Relaxed structures: amorphous Ta0.7B0.3O2.2 on GaN

The learned potential PET-MAD made the insulator by melting and quenching. DFT then relaxed each cell, the stacks only partly.

A periodic stack with two interfaces, and hydrogen caps where the channel is cut (B10Ga120H18N120O84Ta24), relaxed in r2SCAN:
376
Lattice="9.5674 5.5237 0 -9.5674 5.5237 0 0 0 46.5245" pbc="T T T"
Ga 3.169 5.514 0.046
Ga -1.544 8.292 0.033
Ga 1.631 8.262 0.036
Ga 6.369 5.546 0.148
Ga 9.532 5.533 0.069
Ga 4.77 8.241 0.186
N 3.191 1.863 0.545
N -0.036 1.882 0.587
N -4.83 4.606 0.647
N -1.6 4.642 0.552
N 1.558 4.617 0.641
N -3.181 7.37 0.576
N 1.581 10.126 0.632
N -3.169 1.861 0.73
N 4.758 4.615 0.689
N 3.18 7.331 0.725
N 0.033 7.355 0.674
N -1.598 10.119 0.685
Ga 3.191 1.847 2.547
Ga -1.591 4.611 2.547
Ga -3.178 1.847 2.642
Ga -0.008 1.856 2.57
Ga -4.793 4.612 2.6
Ga 1.585 4.609 2.585
Ga 4.774 4.602 2.614
Ga -3.19 7.367 2.564
Ga 0.008 7.357 2.6
Ga 3.182 7.356 2.64
Ga -1.591 10.122 2.622
Ga 1.597 10.124 2.588
N 0 0 3.237
N -4.784 2.762 3.237
N -1.595 2.762 3.237
N 1.595 2.762 3.237
N 4.784 2.762 3.237
N -6.378 5.524 3.237
N -3.189 5.524 3.237
N 0 5.524 3.237
N 3.189 5.524 3.237
N 6.378 5.524 3.237
N -1.595 8.286 3.237
N 1.595 8.286 3.237
Ga 0 0 5.194
Ga -4.784 2.762 5.194
Ga -1.595 2.762 5.194
Ga 1.595 2.762 5.194
Ga 4.784 2.762 5.194
Ga -6.378 5.524 5.194
Ga -3.189 5.524 5.194
Ga 0 5.524 5.194
Ga 3.189 5.524 5.194
Ga 6.378 5.524 5.194
Ga -1.595 8.286 5.194
Ga 1.595 8.286 5.194
N -3.189 1.841 5.835
N 0 1.841 5.835
N 3.189 1.841 5.835
N -7.973 4.603 5.835
N -4.784 4.603 5.835
N -1.595 4.603 5.835
N 1.595 4.603 5.835
N 4.784 4.603 5.835
N 7.973 4.603 5.835
N -3.189 7.365 5.835
N 0 7.365 5.835
N 3.189 7.365 5.835
Ga -3.189 1.841 7.792
Ga 0 1.841 7.792
Ga 3.189 1.841 7.792
Ga -7.973 4.603 7.792
Ga -4.784 4.603 7.792
Ga -1.595 4.603 7.792
Ga 1.595 4.603 7.792
Ga 4.784 4.603 7.792
Ga 7.973 4.603 7.792
Ga -3.189 7.365 7.792
Ga 0 7.365 7.792
Ga 3.189 7.365 7.792
N 0 0 8.432
N -4.784 2.762 8.432
N -1.595 2.762 8.432
N 1.595 2.762 8.432
N 4.784 2.762 8.432
N -6.378 5.524 8.432
N -3.189 5.524 8.432
N 0 5.524 8.432
N 3.189 5.524 8.432
N 6.378 5.524 8.432
N -1.595 8.286 8.432
N 1.595 8.286 8.432
Ga 0 0 10.389
Ga -4.784 2.762 10.389
Ga -1.595 2.762 10.389
Ga 1.595 2.762 10.389
Ga 4.784 2.762 10.389
Ga -6.378 5.524 10.389
Ga -3.189 5.524 10.389
Ga 0 5.524 10.389
Ga 3.189 5.524 10.389
Ga 6.378 5.524 10.389
Ga -1.595 8.286 10.389
Ga 1.595 8.286 10.389
N -3.189 1.841 11.029
N 0 1.841 11.029
N 3.189 1.841 11.029
N -7.973 4.603 11.029
N -4.784 4.603 11.029
N -1.595 4.603 11.029
N 1.595 4.603 11.029
N 4.784 4.603 11.029
N 7.973 4.603 11.029
N -3.189 7.365 11.029
N 0 7.365 11.029
N 3.189 7.365 11.029
H -3.189 1.841 12.049
H 0 1.841 12.049
H 3.189 1.841 12.049
H -7.973 4.603 12.049
H -1.595 4.603 12.049
H 4.784 4.603 12.049
H -3.189 7.365 12.049
H 0 7.365 12.049
H 3.189 7.365 12.049
H -3.189 1.841 16.009
H 0 1.841 16.009
H 3.189 1.841 16.009
H -7.973 4.603 16.009
H -1.595 4.603 16.009
H 4.784 4.603 16.009
H -3.189 7.365 16.009
H 0 7.365 16.009
H 3.189 7.365 16.009
N -3.189 1.841 17.029
N 0 1.841 17.029
N 3.189 1.841 17.029
N -7.973 4.603 17.029
N -4.784 4.603 17.029
N -1.595 4.603 17.029
N 1.595 4.603 17.029
N 4.784 4.603 17.029
N 7.973 4.603 17.029
N -3.189 7.365 17.029
N 0 7.365 17.029
N 3.189 7.365 17.029
Ga 0 0 17.669
Ga -4.784 2.762 17.669
Ga -1.595 2.762 17.669
Ga 1.595 2.762 17.669
Ga 4.784 2.762 17.669
Ga -6.378 5.524 17.669
Ga -3.189 5.524 17.669
Ga 0 5.524 17.669
Ga 3.189 5.524 17.669
Ga 6.378 5.524 17.669
Ga -1.595 8.286 17.669
Ga 1.595 8.286 17.669
N 0 0 19.626
N -4.784 2.762 19.626
N -1.595 2.762 19.626
N 1.595 2.762 19.626
N 4.784 2.762 19.626
N -6.378 5.524 19.626
N -3.189 5.524 19.626
N 0 5.524 19.626
N 3.189 5.524 19.626
N 6.378 5.524 19.626
N -1.595 8.286 19.626
N 1.595 8.286 19.626
Ga -3.189 1.841 20.266
Ga 0 1.841 20.266
Ga 3.189 1.841 20.266
Ga -7.973 4.603 20.266
Ga -4.784 4.603 20.266
Ga -1.595 4.603 20.266
Ga 1.595 4.603 20.266
Ga 4.784 4.603 20.266
Ga 7.973 4.603 20.266
Ga -3.189 7.365 20.266
Ga 0 7.365 20.266
Ga 3.189 7.365 20.266
N -3.189 1.841 22.223
N 0 1.841 22.223
N 3.189 1.841 22.223
N -7.973 4.603 22.223
N -4.784 4.603 22.223
N -1.595 4.603 22.223
N 1.595 4.603 22.223
N 4.784 4.603 22.223
N 7.973 4.603 22.223
N -3.189 7.365 22.223
N 0 7.365 22.223
N 3.189 7.365 22.223
Ga 0 0 22.863
Ga -4.784 2.762 22.863
Ga -1.595 2.762 22.863
Ga 1.595 2.762 22.863
Ga 4.784 2.762 22.863
Ga -6.378 5.524 22.863
Ga -3.189 5.524 22.863
Ga 0 5.524 22.863
Ga 3.189 5.524 22.863
Ga 6.378 5.524 22.863
Ga -1.595 8.286 22.863
Ga 1.595 8.286 22.863
N 0 0 24.82
N -4.784 2.762 24.82
N -1.595 2.762 24.82
N 1.595 2.762 24.82
N 4.784 2.762 24.82
N -6.378 5.524 24.82
N -3.189 5.524 24.82
N 0 5.524 24.82
N 3.189 5.524 24.82
N 6.378 5.524 24.82
N -1.595 8.286 24.82
N 1.595 8.286 24.82
Ga -7.963 4.597 25.436
Ga 4.788 4.617 25.383
Ga -3.175 7.356 25.435
Ga -0.008 1.841 25.472
Ga 3.198 1.851 25.483
Ga -4.783 4.593 25.502
Ga -1.603 4.606 25.5
Ga 1.598 4.605 25.473
Ga 7.961 4.598 25.468
Ga -0.01 7.367 25.477
Ga 3.205 7.359 25.487
Ga 6.369 7.366 25.517
N 4.796 4.666 27.241
N -3.154 7.319 27.339
N -0.008 1.814 27.44
N 1.59 4.599 27.435
N -0.02 7.369 27.42
N -1.593 10.117 27.417
N 1.644 10.097 27.362
N 3.242 1.893 27.468
N -4.794 4.574 27.472
N -1.617 4.611 27.484
N 3.223 7.33 27.453
N 6.366 7.37 27.491
Ga 4.903 2.856 27.92
Ga 0.025 10.976 27.94
Ga 0.005 5.544 28.049
Ga 3.237 5.467 28.022
Ga 1.623 8.242 27.975
Ga -1.609 2.755 28.101
Ga 1.598 2.769 28.067
Ga -6.362 5.536 28.057
Ga 6.366 5.465 28.103
Ga -3.241 5.554 28.107
Ga -1.676 8.293 28.127
Ga 4.773 8.272 28.219
O 6.006 3.62 29.25
O 3.714 4.923 29.718
O -6.745 5.757 29.837
O 1.596 8.046 29.845
O 0.239 10.558 29.778
O 1.242 2.563 29.89
O 0.089 5.353 29.912
O -3.665 5.961 29.872
O -1.634 2.955 29.995
O 6.418 5.998 29.996
O -1.227 8.188 29.951
O 4.457 8.391 30.036
Ta 1.423 0.943 30.827
Ta 5.171 4.481 30.805
Ta 0.277 8.847 30.775
Ta -0.714 4.206 31.083
B 4.726 8.288 31.339
O -4.534 8.173 31.385
O -0.432 1.144 31.504
Ta -3.686 6.497 31.674
Ta 7.279 6.658 31.679
O -2.064 5.214 31.787
O -3.586 2.502 31.872
O 1.244 10.193 32.109
O 4.002 5.297 32.163
O 2.374 1.595 32.323
O 6.642 5.021 32.256
O 3.801 8.427 32.392
O 0.053 8.119 32.573
O 0.246 3.678 32.667
O -5.037 5.748 32.744
O -2.714 7.41 33.094
B 4.254 5.202 33.464
O -1.637 1.872 33.572
Ta 0.909 9.278 33.806
Ta -6.558 6.317 33.893
O 4.365 4.012 34.101
O 4.375 6.362 34.219
Ta -0.137 2.639 34.282
Ta 3.884 8.167 34.284
O -6.73 4.386 34.352
O -8.631 5.835 34.406
B -2.46 7.118 34.368
O 1.854 7.634 34.451
O 2.025 2.501 34.633
O -2.167 5.822 34.754
O -0.463 9.243 35.098
O -5.329 7.026 35.176
O -0.662 4.121 35.291
B -1.028 5.43 35.346
O -2.514 8.08 35.348
O -4.282 3.145 35.449
B -1.745 9.146 35.612
Ta 3.607 3.27 35.673
O 2.377 4.924 35.683
B 0.8 0.691 35.808
O -0.144 1.61 36.008
O -0.175 6.329 35.978
Ta 1.698 6.481 36.214
O 7.38 4.62 36.423
O 3.236 7.769 36.382
O 5.007 4.181 36.704
B 6.095 4.982 36.715
O -7.843 5.774 36.7
O 5.984 6.341 37.016
O 2.785 2.643 37.343
Ta 4.971 7.859 37.253
O 1.892 6.278 38.083
O -3.747 3.733 38.232
O -5.598 5.192 38.24
Ta -6.938 6.551 38.27
B -4.255 4.991 38.456
O -3.513 6.045 38.842
O 4.013 7.1 38.754
B 3.024 6.162 38.888
O -8.343 6.112 39.375
B -2.321 6.255 39.498
O -0.334 2.664 39.749
O 3.142 5.096 39.719
O -2.021 7.557 39.728
O 3.498 2.101 39.793
O 5.753 4.162 39.838
O -1.546 5.218 39.919
O -1.153 10.376 40.299
Ta 4.053 3.653 40.603
Ta -0.233 0.954 40.663
Ta -2.352 8.999 40.96
Ta -1.188 3.763 41.106
O -1.498 1.893 41.729
O -4.141 8.603 41.948
O 1.07 0.964 42.071
O -2.802 4.141 42.099
O -1.164 7.65 42.137
O 2.915 3.91 42.223
O 0.171 4.292 42.229
O 7.318 4.505 42.633
O -5.365 3.251 42.668
O 1.791 6.575 42.653
O 4.643 5.998 42.757
O 0.912 9.254 42.773
Ta 5.671 4.549 43.544
Ta 1.665 4.575 43.479
Ta 3.413 7.313 43.506
Ta 0.085 7.59 43.478
Ta -8.228 5.352 43.56
Ta -3.613 3.704 43.746
O 0.204 5.778 44.537
O -6.703 5.505 44.609
O 0.005 0.113 44.744
O -2.177 2.964 44.665
O 1.469 3.153 44.654
O 5.05 3.173 44.675
O -3.677 5.279 44.677
O 3.029 5.5 44.7
O 1.93 8.065 44.738
O -1.011 8.275 44.798
O 6.383 5.587 44.873
O 4.742 7.973 44.885
Ga -1.658 2.782 46.448
Ga 0.009 5.568 46.431
Ga 1.569 2.798 46.485
Ga 4.807 2.817 46.451
Ga -6.407 5.525 46.462
Ga -3.242 5.524 46.493

A periodic stack with two interfaces, and hydrogen caps where the channel is cut (B10Ga120H18N120O84Ta24), relaxed in r2SCAN:
376
Lattice="9.5674 5.5237 0 -9.5674 5.5237 0 0 0 47.5256" pbc="T T T"
Ga -3.239 5.545 0.006
Ga 6.354 5.539 0.017
Ga 1.628 8.213 0.026
Ga -4.842 2.817 0.128
Ga -4.71 8.276 0.074
Ga -1.605 2.744 0.204
N 1.529 4.608 0.602
N 7.993 4.627 0.56
N 0.027 7.321 0.644
N -6.36 7.352 0.568
N -3.097 7.376 0.64
N 1.614 10.069 0.612
N 0.027 1.826 0.662
N -1.649 4.628 0.68
N 4.796 4.578 0.694
N -4.801 4.665 0.715
N 3.196 7.263 0.674
N 6.321 7.367 0.669
Ga 0.016 1.834 2.601
Ga -7.963 4.598 2.571
Ga -4.789 4.623 2.622
Ga -1.601 4.622 2.614
Ga 1.582 4.607 2.568
Ga 4.782 4.602 2.614
Ga 3.185 7.345 2.606
Ga -6.378 7.36 2.551
Ga -3.169 7.366 2.588
Ga 0.004 7.356 2.586
Ga 6.362 7.361 2.62
Ga -1.589 10.128 2.554
N 0 0 3.237
N -4.784 2.762 3.237
N -1.595 2.762 3.237
N 1.595 2.762 3.237
N 4.784 2.762 3.237
N -6.378 5.524 3.237
N -3.189 5.524 3.237
N 0 5.524 3.237
N 3.189 5.524 3.237
N 6.378 5.524 3.237
N -1.595 8.286 3.237
N 1.595 8.286 3.237
Ga 0 0 5.194
Ga -4.784 2.762 5.194
Ga -1.595 2.762 5.194
Ga 1.595 2.762 5.194
Ga 4.784 2.762 5.194
Ga -6.378 5.524 5.194
Ga -3.189 5.524 5.194
Ga 0 5.524 5.194
Ga 3.189 5.524 5.194
Ga 6.378 5.524 5.194
Ga -1.595 8.286 5.194
Ga 1.595 8.286 5.194
N -3.189 1.841 5.835
N 0 1.841 5.835
N 3.189 1.841 5.835
N -7.973 4.603 5.835
N -4.784 4.603 5.835
N -1.595 4.603 5.835
N 1.595 4.603 5.835
N 4.784 4.603 5.835
N 7.973 4.603 5.835
N -3.189 7.365 5.835
N 0 7.365 5.835
N 3.189 7.365 5.835
Ga -3.189 1.841 7.792
Ga 0 1.841 7.792
Ga 3.189 1.841 7.792
Ga -7.973 4.603 7.792
Ga -4.784 4.603 7.792
Ga -1.595 4.603 7.792
Ga 1.595 4.603 7.792
Ga 4.784 4.603 7.792
Ga 7.973 4.603 7.792
Ga -3.189 7.365 7.792
Ga 0 7.365 7.792
Ga 3.189 7.365 7.792
N 0 0 8.432
N -4.784 2.762 8.432
N -1.595 2.762 8.432
N 1.595 2.762 8.432
N 4.784 2.762 8.432
N -6.378 5.524 8.432
N -3.189 5.524 8.432
N 0 5.524 8.432
N 3.189 5.524 8.432
N 6.378 5.524 8.432
N -1.595 8.286 8.432
N 1.595 8.286 8.432
Ga 0 0 10.389
Ga -4.784 2.762 10.389
Ga -1.595 2.762 10.389
Ga 1.595 2.762 10.389
Ga 4.784 2.762 10.389
Ga -6.378 5.524 10.389
Ga -3.189 5.524 10.389
Ga 0 5.524 10.389
Ga 3.189 5.524 10.389
Ga 6.378 5.524 10.389
Ga -1.595 8.286 10.389
Ga 1.595 8.286 10.389
N -3.189 1.841 11.029
N 0 1.841 11.029
N 3.189 1.841 11.029
N -7.973 4.603 11.029
N -4.784 4.603 11.029
N -1.595 4.603 11.029
N 1.595 4.603 11.029
N 4.784 4.603 11.029
N 7.973 4.603 11.029
N -3.189 7.365 11.029
N 0 7.365 11.029
N 3.189 7.365 11.029
H -3.189 1.841 12.049
H 0 1.841 12.049
H 3.189 1.841 12.049
H -7.973 4.603 12.049
H -1.595 4.603 12.049
H 4.784 4.603 12.049
H -3.189 7.365 12.049
H 0 7.365 12.049
H 3.189 7.365 12.049
H -3.189 1.841 16.009
H 0 1.841 16.009
H 3.189 1.841 16.009
H -7.973 4.603 16.009
H -1.595 4.603 16.009
H 4.784 4.603 16.009
H -3.189 7.365 16.009
H 0 7.365 16.009
H 3.189 7.365 16.009
N -3.189 1.841 17.029
N 0 1.841 17.029
N 3.189 1.841 17.029
N -7.973 4.603 17.029
N -4.784 4.603 17.029
N -1.595 4.603 17.029
N 1.595 4.603 17.029
N 4.784 4.603 17.029
N 7.973 4.603 17.029
N -3.189 7.365 17.029
N 0 7.365 17.029
N 3.189 7.365 17.029
Ga 0 0 17.669
Ga -4.784 2.762 17.669
Ga -1.595 2.762 17.669
Ga 1.595 2.762 17.669
Ga 4.784 2.762 17.669
Ga -6.378 5.524 17.669
Ga -3.189 5.524 17.669
Ga 0 5.524 17.669
Ga 3.189 5.524 17.669
Ga 6.378 5.524 17.669
Ga -1.595 8.286 17.669
Ga 1.595 8.286 17.669
N 0 0 19.626
N -4.784 2.762 19.626
N -1.595 2.762 19.626
N 1.595 2.762 19.626
N 4.784 2.762 19.626
N -6.378 5.524 19.626
N -3.189 5.524 19.626
N 0 5.524 19.626
N 3.189 5.524 19.626
N 6.378 5.524 19.626
N -1.595 8.286 19.626
N 1.595 8.286 19.626
Ga -3.189 1.841 20.266
Ga 0 1.841 20.266
Ga 3.189 1.841 20.266
Ga -7.973 4.603 20.266
Ga -4.784 4.603 20.266
Ga -1.595 4.603 20.266
Ga 1.595 4.603 20.266
Ga 4.784 4.603 20.266
Ga 7.973 4.603 20.266
Ga -3.189 7.365 20.266
Ga 0 7.365 20.266
Ga 3.189 7.365 20.266
N -3.189 1.841 22.223
N 0 1.841 22.223
N 3.189 1.841 22.223
N -7.973 4.603 22.223
N -4.784 4.603 22.223
N -1.595 4.603 22.223
N 1.595 4.603 22.223
N 4.784 4.603 22.223
N 7.973 4.603 22.223
N -3.189 7.365 22.223
N 0 7.365 22.223
N 3.189 7.365 22.223
Ga 0 0 22.863
Ga -4.784 2.762 22.863
Ga -1.595 2.762 22.863
Ga 1.595 2.762 22.863
Ga 4.784 2.762 22.863
Ga -6.378 5.524 22.863
Ga -3.189 5.524 22.863
Ga 0 5.524 22.863
Ga 3.189 5.524 22.863
Ga 6.378 5.524 22.863
Ga -1.595 8.286 22.863
Ga 1.595 8.286 22.863
N 0 0 24.82
N -4.784 2.762 24.82
N -1.595 2.762 24.82
N 1.595 2.762 24.82
N 4.784 2.762 24.82
N -6.378 5.524 24.82
N -3.189 5.524 24.82
N 0 5.524 24.82
N 3.189 5.524 24.82
N 6.378 5.524 24.82
N -1.595 8.286 24.82
N 1.595 8.286 24.82
Ga 3.187 1.842 25.449
Ga -1.591 4.606 25.444
Ga 4.783 4.606 25.432
Ga -3.188 1.844 25.45
Ga -0.007 1.833 25.474
Ga -7.97 4.61 25.509
Ga -4.777 4.609 25.471
Ga 1.59 4.601 25.456
Ga -3.195 7.37 25.469
Ga 0.005 7.373 25.485
Ga 3.179 7.376 25.466
Ga -1.592 10.122 25.473
N -0.038 1.82 27.429
N -3.192 1.853 27.391
N 3.164 1.86 27.371
N -4.742 4.626 27.441
N -1.572 4.621 27.368
N 1.579 4.604 27.408
N 4.771 4.644 27.353
N -3.232 7.392 27.417
N 0.012 7.402 27.444
N 3.159 7.409 27.414
N -1.6 10.11 27.428
N -7.948 4.65 27.495
Ga -4.784 2.786 28.009
Ga -1.613 2.781 28.01
Ga 1.569 2.757 28.019
Ga 4.727 2.826 28.006
Ga 3.163 5.535 27.966
Ga 6.381 5.52 27.987
Ga -3.132 5.551 28.035
Ga 0.007 5.556 28.043
Ga 9.54 5.521 28.127
Ga -6.325 5.58 28.076
Ga -1.613 8.275 28.083
Ga 1.594 8.323 28.152
O 1.447 2.513 29.797
O 4.388 3.022 29.798
O -1.759 3.053 29.848
O 6.151 5.611 29.828
O 3.24 5.687 29.812
O -0.025 5.495 29.878
O -5.837 5.804 29.868
O -2.633 5.758 29.859
O -1.791 8.051 29.904
O 4.755 8.126 29.862
O -0.283 10.744 29.944
O 1.495 8.514 30.003
B -2.603 7.085 30.392
Ta 4.711 6.441 30.577
Ta -1.136 4.414 30.898
Ta -5.382 7.144 31.036
B 1.42 2.873 31.083
Ta 0.554 9.627 31.168
O -3.494 7.279 31.399
O 0.379 3.557 31.649
O 2.495 2.461 31.888
O -7.926 5.288 32.058
O 4.647 6.257 32.482
O -2.093 4.746 32.554
O -0.351 8.813 32.615
O -5.485 6.395 32.84
O 3.21 8.171 32.981
B 3.996 7.108 33.335
Ta -7.241 6.533 33.53
O 0.518 1.817 33.623
O 6.932 6.633 34.038
O -2.697 9.344 34.244
O -1.375 6.758 34.357
O 4.04 4.17 34.515
Ta -2.244 5.007 34.461
Ta -0.965 8.637 34.527
O -7.062 4.993 34.626
O -0.401 10.625 34.646
Ta -0.919 1.312 34.716
O 4.14 6.901 34.669
Ta 5.627 5.24 34.759
Ta 2.814 8.693 34.847
O 2.773 2.24 34.931
O -3.914 4.012 34.89
O -1.107 3.745 35.044
B 3.014 3.558 35.136
O 1.112 8.157 35.08
O 2.182 4.28 35.988
B -4.301 3.464 36.1
O -2.874 5.897 36.26
O -5.64 3.356 36.401
O -1.092 8.864 36.434
O 5.889 5.304 36.456
O -1.109 1.463 36.607
O -3.386 2.979 37.008
O -0.337 5.802 37.127
Ta 0.998 4.618 37.401
B -1.096 8.969 37.788
Ta -1.802 2.575 37.947
Ta -2.228 6.162 37.918
O 0.094 3.154 38.036
O -1.529 7.849 38.462
O -0.712 10.062 38.536
O -2.066 4.418 38.84
O -3.879 6.601 38.84
O 1.915 5.282 38.882
O -2.027 1.339 39.306
B 1.268 5.666 40.052
B -3.581 7.115 40.065
Ta 8.628 5.507 40.217
O -0.076 5.671 40.157
O 0.8 0.633 40.587
O -4.101 8.191 40.71
O -2.484 6.593 40.765
Ta -1.563 4.711 41.015
O -1.566 9.457 41.032
O -0.586 3.154 41.106
O 2.039 6.056 41.079
O -3.45 4.081 41.269
O 4.022 7.77 41.695
O -1.257 0.846 41.974
Ta -2.699 8.336 42.099
Ta 0.436 1.724 42.192
O 1.803 3.128 42.299
Ta -4.553 3.547 42.662
Ta 2.706 6.749 42.674
O -1.434 5.112 42.828
O -1.192 7.668 43.136
O 1.35 8.003 43.136
O 6.162 4.147 43.206
O -3.679 7.016 43.243
O -5.407 5.062 43.329
O 3.643 5.128 43.29
O -8.224 6.282 43.616
O -0.15 3.015 43.761
O -3.138 3.235 43.821
O 1.275 5.644 43.859
O 3.671 2.735 44.08
Ta 2.027 3.821 44.061
O 3.744 7.793 44.136
Ta 0.067 7.261 44.42
Ta -1.497 4.014 44.495
Ta -4.898 6.569 44.507
Ta 4.96 4.413 44.702
B -8.07 5.99 44.965
B 3.155 8.207 45.287
O -6.744 5.99 45.529
O -0.628 5.565 45.555
O 1.463 3.021 45.661
O 3.325 4.922 45.719
O 6.028 5.518 45.724
O -9.144 5.666 45.696
O -3.751 5.671 45.722
O 1.846 7.844 45.674
O -0.812 8.273 45.726
O -4.251 8.317 45.774
O -1.735 2.963 45.968
O -5.692 3.455 46.127
Ga -6.397 5.46 47.407
Ga 1.592 2.769 47.474
Ga 3.187 5.426 47.519
Ga -9.515 5.526 47.472
Ga -0.093 5.502 47.483
Ga -1.509 8.296 47.453
